Relaxed surfaces of TiTaC2 (R-3m)

Miller indices refer to the conventional cell with roughly a = 3.1 Å, c = 15.2 Å. A slab's termination, or an adsorbate's site, needn't be the most stable one. Unless it was free, the lattice is the bulk crystal's, which may come from another functional.

A (10-14) slab with S added as an adsorbate (C16STa8Ti8), relaxed in r2SCAN with the first 16 atoms held:
33
Lattice="-6.2284 0 0 -3.1142 -6.2156 0 0 0 21.5175" pbc="T T F"
C -6.228 -3.107 6.176
C -3.114 -3.107 6.176
C -6.228 -0.006 6.184
C -3.114 -0.006 6.184
Ta -7.786 -4.677 6.321
Ta -4.671 -4.677 6.321
Ti -4.671 -1.548 6.318
Ti -1.557 -1.548 6.318
C -7.786 -4.679 8.375
C -4.671 -4.679 8.375
Ta -6.228 -3.089 8.446
Ta -3.114 -3.089 8.446
C -4.671 -1.529 8.368
C -1.557 -1.529 8.368
Ti -6.228 -0.015 8.453
Ti -3.114 -0.015 8.453
Ti -4.671 -4.649 10.535
C -6.227 -6.192 10.638
C -3.115 -6.192 10.639
Ti -7.785 -4.649 10.55
C -6.231 -3.118 10.637
C -3.111 -3.119 10.637
Ta -4.671 -1.542 10.606
Ta -1.557 -1.546 10.575
Ta -6.196 -6.165 12.742
Ta -3.146 -6.165 12.742
Ti -6.269 -3.144 12.67
Ti -3.073 -3.145 12.67
C -4.671 -4.665 12.849
C -7.785 -4.626 12.799
C -4.671 -1.615 12.794
C -1.557 -1.557 12.836
S -4.672 -1.061 14.496

A (10-14) slab with S added as an adsorbate (C16STa8Ti8), relaxed in r2SCAN with the first 16 atoms held:
33
Lattice="-6.2284 0 0 -3.1142 -6.2156 0 0 0 21.5175" pbc="T T F"
C -6.228 -3.107 6.176
C -3.114 -3.107 6.176
C -6.228 -0.006 6.184
C -3.114 -0.006 6.184
Ta -7.786 -4.677 6.321
Ta -4.671 -4.677 6.321
Ti -4.671 -1.548 6.318
Ti -1.557 -1.548 6.318
C -7.786 -4.679 8.375
C -4.671 -4.679 8.375
Ta -6.228 -3.089 8.446
Ta -3.114 -3.089 8.446
C -4.671 -1.529 8.368
C -1.557 -1.529 8.368
Ti -6.228 -0.015 8.453
Ti -3.114 -0.015 8.453
C -6.231 -6.191 10.644
C -3.112 -6.191 10.644
Ti -7.786 -4.662 10.57
Ti -4.672 -4.666 10.598
C -6.233 -3.13 10.643
C -3.11 -3.13 10.643
Ta -4.672 -1.557 10.551
Ta -1.557 -1.555 10.564
Ti -6.265 -3.08 12.675
Ti -3.079 -3.08 12.675
Ta -6.2 -0.009 12.746
Ta -3.143 -0.009 12.746
C -7.786 -4.648 12.822
C -4.672 -4.593 12.775
C -1.557 -1.58 12.816
C -4.671 -1.534 12.854
S -4.671 -5.108 14.502
